Relaxed structures: I4/mmm Sr2ZnN2(110) on P-62m SrAs(10-10)

3 cells of Sr2ZnN2(110) on 2 of SrAs(10-10), with [3-31] along [1-213]; the film is strained by +1.4% and −2.3% in the plane and +0.4% along its normal. The learned potential PET-MAD placed the film on the substrate, for up to three pairs of terminations. DFT then relaxed up to 6 Å on each side of the interface, with the rest of the substrate held and the rest of the film rigid, and the same atoms of each slab alone.

The interface (48 As, 54 N, 102 Sr and 27 Zn atoms), relaxed in r2SCAN+rVV10:
231
Lattice="6.2422 8.2628 0 -6.2422 8.2628 0 0 0 64" pbc="T T F"
Sr -3.121 10.593 6.594
Sr 3.122 10.593 6.594
As -4.996 8.291 6.686
As -1.254 8.29 6.681
As 1.247 8.291 6.686
As 4.988 8.29 6.681
Sr 0.001 5.605 6.822
Sr 0.001 13.867 6.822
As -1.864 4.144 8.877
As 1.867 4.143 8.88
As -1.864 12.407 8.877
As 1.867 12.405 8.88
Sr -0.003 1.588 9.034
Sr -3.122 7.087 8.974
Sr 3.121 7.087 8.974
Sr -0.003 9.851 9.034
Sr 0 5.413 11.187
Sr 0 13.676 11.187
As -4.966 8.263 11.351
As -1.277 8.263 11.351
As 1.277 8.263 11.351
As 4.966 8.263 11.351
Sr -3.121 10.927 11.507
Sr 3.121 10.927 11.507
Sr -3.121 6.796 13.581
Sr 3.121 6.796 13.581
As -1.277 4.131 13.737
As 1.277 4.131 13.737
As -1.277 12.394 13.737
As 1.277 12.394 13.737
Sr 0 1.282 13.902
Sr 0 9.545 13.902
Sr 0 5.699 16.122
As -4.367 8.263 16.122
As -1.875 8.263 16.122
As 1.875 8.263 16.122
As 4.367 8.263 16.122
Sr -3.121 11.196 16.122
Sr 3.121 11.196 16.122
Sr 0 13.962 16.122
Sr 0 1.282 18.342
Sr 0 9.545 18.342
As -1.277 4.131 18.507
As 1.277 4.131 18.507
As -1.277 12.394 18.507
As 1.277 12.394 18.507
Sr -3.121 6.796 18.663
Sr 3.121 6.796 18.663
Sr -3.121 10.927 20.737
Sr 3.121 10.927 20.737
As -4.966 8.263 20.892
As -1.277 8.263 20.892
As 1.277 8.263 20.892
As 4.966 8.263 20.892
Sr 0 5.413 21.057
Sr 0 13.676 21.057
Sr 0 1.567 23.278
As -1.875 4.131 23.278
As 1.875 4.131 23.278
Sr -3.121 7.065 23.278
Sr 3.121 7.065 23.278
Sr 0 9.83 23.278
As -1.875 12.394 23.278
As 1.875 12.394 23.278
Sr 0 5.413 25.498
Sr 0 13.676 25.498
As -4.966 8.263 25.663
As -1.277 8.263 25.663
As 1.277 8.263 25.663
As 4.966 8.263 25.663
Sr -3.121 10.927 25.818
Sr 3.121 10.927 25.818
Sr -3.121 6.796 27.893
Sr 3.121 6.796 27.893
As -1.277 4.131 28.048
As 1.277 4.131 28.048
As -1.277 12.394 28.048
As 1.277 12.394 28.048
Sr 0 1.282 28.213
Sr 0 9.545 28.213
Sr -0.032 5.782 30.322
As 1.958 8.211 30.436
As -4.44 8.319 30.442
As -1.924 8.298 30.389
Sr -3.123 11.185 30.435
Sr 3.138 11.194 30.473
Sr 0.012 13.874 30.463
As 4.443 8.249 30.618
As 1.199 4.214 32.557
Sr 0.116 9.32 32.647
As 1.319 12.255 32.743
Sr -0.066 1.614 32.796
Sr -3.216 6.836 32.792
As -1.296 4.419 32.873
Sr 3.226 6.303 32.891
As -1.192 12.1 32.893
N -3.263 7.937 35.193
N 0.338 8.341 35.189
Sr -3.524 10.857 35.224
Sr 0.535 5.555 35.346
Zn -1.467 8.156 35.261
N 0.312 2.082 35.381
N 2.999 5.865 35.434
Zn -1.458 2.558 35.492
Zn -1.439 13.682 35.472
Sr 0.523 11.073 35.641
Sr -3.438 5.159 35.668
Sr -5.676 7.883 35.83
Sr 2.77 8.378 35.814
N 3.032 10.915 35.964
N 0.315 13.619 35.985
N -3.296 10.905 38.032
Sr 0.489 2.603 38.15
N 0.379 5.377 38.095
Sr 2.853 5.402 38.146
Zn -1.423 5.405 38.232
Zn -1.495 10.867 38.2
N -3.226 5.475 38.349
Sr -3.396 8.149 38.315
Sr 0.488 8.134 38.345
N -5.881 8.114 38.386
Zn 4.788 8.14 38.376
N 2.972 8.17 38.372
N 0.305 10.788 38.365
Sr 2.818 10.926 38.418
Sr 0.505 13.601 38.424
N 0.352 2.518 41.03
Zn -1.449 2.626 41.031
Sr -3.418 5.395 41.029
Sr 0.52 5.365 41.031
N 2.992 5.501 41.028
N 0.352 8.027 41.03
Sr -5.723 8.12 41.031
Zn -1.449 8.134 41.031
Sr 2.824 8.15 41.029
N -3.25 8.255 41.028
Sr -3.418 10.904 41.029
Sr 0.52 10.874 41.031
N 2.992 11.009 41.028
N 0.352 13.535 41.03
Zn -1.449 13.643 41.031
Sr 0.52 2.611 43.758
N 0.352 5.272 43.756
Zn -1.449 5.38 43.758
Sr 2.824 5.395 43.756
N -3.25 5.501 43.755
N -5.89 8.027 43.756
Sr -3.418 8.15 43.756
Sr 0.52 8.12 43.758
Zn 4.793 8.134 43.758
N 2.992 8.255 43.755
N 0.352 10.781 43.756
Zn -1.449 10.889 43.758
Sr 2.824 10.904 43.756
N -3.25 11.009 43.755
Sr 0.52 13.628 43.758
N 0.352 2.518 46.483
Zn -1.449 2.626 46.484
Sr -3.418 5.395 46.483
Sr 0.52 5.365 46.484
N 2.992 5.501 46.481
N 0.352 8.027 46.483
Sr -5.723 8.12 46.484
Zn -1.449 8.134 46.484
Sr 2.824 8.15 46.483
N -3.25 8.255 46.481
Sr -3.418 10.904 46.483
Sr 0.52 10.874 46.484
N 2.992 11.009 46.481
N 0.352 13.535 46.483
Zn -1.449 13.643 46.484
Sr 0.52 2.611 49.211
N 0.352 5.272 49.21
Zn -1.449 5.38 49.211
Sr 2.824 5.395 49.209
N -3.25 5.501 49.208
N -5.89 8.027 49.21
Sr -3.418 8.15 49.209
Sr 0.52 8.12 49.211
Zn 4.793 8.134 49.211
N 2.992 8.255 49.208
N 0.352 10.781 49.21
Zn -1.449 10.889 49.211
Sr 2.824 10.904 49.209
N -3.25 11.009 49.208
Sr 0.52 13.628 49.211
N 0.352 2.518 51.936
Zn -1.449 2.626 51.938
Sr -3.418 5.395 51.936
Sr 0.52 5.365 51.938
N 2.992 5.501 51.935
N 0.352 8.027 51.936
Sr -5.723 8.12 51.938
Zn -1.449 8.134 51.938
Sr 2.824 8.15 51.936
N -3.25 8.255 51.935
Sr -3.418 10.904 51.936
Sr 0.52 10.874 51.938
N 2.992 11.009 51.935
N 0.352 13.535 51.936
Zn -1.449 13.643 51.938
Sr 0.501 2.62 54.641
Sr 2.841 5.392 54.64
Sr -3.401 8.146 54.64
Sr 0.501 8.129 54.641
Sr 2.841 10.9 54.64
Sr 0.501 13.637 54.641
N -3.256 5.415 54.672
Zn -1.451 5.384 54.671
N 0.354 5.355 54.673
N -5.888 8.11 54.673
Zn 4.791 8.138 54.671
N 2.986 8.169 54.672
N -3.256 10.924 54.672
Zn -1.451 10.892 54.671
N 0.354 10.864 54.673
N 0.353 2.607 57.274
Sr -3.472 5.383 57.322
Sr 0.572 5.383 57.323
N 2.986 5.403 57.272
Sr -5.67 8.138 57.323
N 0.353 8.116 57.274
Sr 2.77 8.137 57.322
N -3.256 8.157 57.272
Sr -3.472 10.891 57.322
Sr 0.572 10.892 57.323
N 2.986 10.911 57.272
N 0.353 13.624 57.274
Zn -1.452 2.627 57.4
Zn -1.452 8.136 57.4
Zn -1.452 13.644 57.4

The strained slab of I4/mmm Sr2ZnN2(110) alone (54 N, 54 Sr and 27 Zn atoms), relaxed in r2SCAN+rVV10:
135
Lattice="6.2422 8.2628 0 -6.2422 8.2628 0 0 0 35.84" pbc="T T F"
Zn -1.452 2.62 7.002
Zn -1.45 8.128 7
Zn -1.451 13.636 7.002
N 0.353 2.602 7.13
Sr -3.47 5.376 7.08
Sr 0.572 5.373 7.08
N 2.987 5.388 7.129
Sr -5.669 8.126 7.081
N -3.254 8.144 7.131
N 0.354 8.112 7.129
Sr 2.771 8.134 7.08
Sr -3.471 10.888 7.08
Sr 0.571 10.883 7.081
N 2.985 10.901 7.129
N 0.354 13.619 7.129
N 0.357 5.346 9.734
N -3.254 5.407 9.732
Zn -1.448 5.375 9.736
N -5.884 8.1 9.735
Zn 4.794 8.13 9.735
N 2.988 8.163 9.731
N -3.255 10.916 9.732
Zn -1.448 10.885 9.736
N 0.357 10.855 9.734
Sr 0.504 2.611 9.766
Sr 2.844 5.384 9.765
Sr -3.398 8.14 9.765
Sr 0.504 8.119 9.766
Sr 2.843 10.894 9.766
Sr 0.504 13.629 9.767
N 0.356 2.51 12.47
Zn -1.445 2.618 12.471
Sr -3.414 5.388 12.469
Sr 0.524 5.358 12.471
N 2.996 5.493 12.468
N 0.356 8.019 12.47
Sr -5.718 8.112 12.471
Zn -1.445 8.127 12.471
Sr 2.828 8.142 12.469
N -3.246 8.248 12.468
Sr -3.414 10.896 12.469
Sr 0.524 10.866 12.471
N 2.996 11.002 12.468
N 0.356 13.527 12.47
Zn -1.445 13.635 12.471
Sr 0.524 2.603 15.198
N 0.356 5.265 15.196
Zn -1.445 5.372 15.198
Sr 2.828 5.388 15.196
N -3.246 5.493 15.195
N -5.886 8.019 15.196
Sr -3.414 8.142 15.196
Sr 0.524 8.112 15.198
Zn 4.797 8.127 15.198
N 2.996 8.247 15.195
N 0.356 10.773 15.196
Zn -1.445 10.881 15.198
Sr 2.828 10.896 15.196
N -3.246 11.002 15.195
Sr 0.524 13.621 15.198
N 0.356 2.51 17.923
Zn -1.445 2.618 17.924
Sr -3.414 5.388 17.923
Sr 0.524 5.358 17.924
N 2.996 5.493 17.922
N 0.356 8.019 17.923
Sr -5.718 8.112 17.924
Zn -1.445 8.127 17.924
Sr 2.828 8.142 17.923
N -3.246 8.248 17.922
Sr -3.414 10.896 17.923
Sr 0.524 10.866 17.924
N 2.996 11.002 17.922
N 0.356 13.527 17.923
Zn -1.445 13.635 17.924
N 0.356 5.265 20.65
Sr 2.828 5.388 20.649
N -3.246 5.493 20.648
N -5.886 8.019 20.65
Sr -3.414 8.142 20.649
N 2.996 8.247 20.648
N 0.356 10.773 20.65
Sr 2.828 10.896 20.649
N -3.246 11.002 20.648
Sr 0.524 2.603 20.651
Zn -1.445 5.372 20.651
Sr 0.524 8.112 20.651
Zn 4.797 8.127 20.651
Zn -1.445 10.881 20.651
Sr 0.524 13.621 20.651
N 0.356 2.51 23.376
Zn -1.445 2.618 23.378
Sr -3.414 5.388 23.376
Sr 0.524 5.358 23.378
N 2.996 5.493 23.375
N 0.356 8.019 23.376
Sr -5.718 8.112 23.378
Zn -1.445 8.127 23.378
Sr 2.828 8.142 23.376
N -3.246 8.248 23.375
Sr -3.414 10.896 23.376
Sr 0.524 10.866 23.378
N 2.996 11.002 23.375
N 0.356 13.527 23.376
Zn -1.445 13.635 23.378
Sr 0.505 2.612 26.081
N 0.358 5.348 26.113
N -3.252 5.407 26.112
Zn -1.447 5.376 26.111
Sr 2.846 5.384 26.08
N -5.884 8.102 26.113
Sr -3.397 8.138 26.08
Sr 0.505 8.121 26.081
Zn 4.795 8.13 26.111
N 2.99 8.162 26.112
N -3.252 10.916 26.112
Zn -1.447 10.884 26.111
N 0.358 10.856 26.113
Sr 2.846 10.893 26.08
Sr 0.505 13.629 26.081
N 0.357 2.599 28.714
N 2.99 5.395 28.712
N -3.252 8.149 28.712
N 0.357 8.108 28.714
N 2.99 10.904 28.712
N 0.357 13.616 28.714
Zn -1.448 2.62 28.84
Sr -3.468 5.375 28.762
Sr 0.577 5.376 28.764
Sr -5.666 8.13 28.764
Zn -1.448 8.128 28.84
Sr 2.774 8.129 28.762
Sr -3.468 10.883 28.762
Sr 0.577 10.884 28.764
Zn -1.448 13.637 28.84
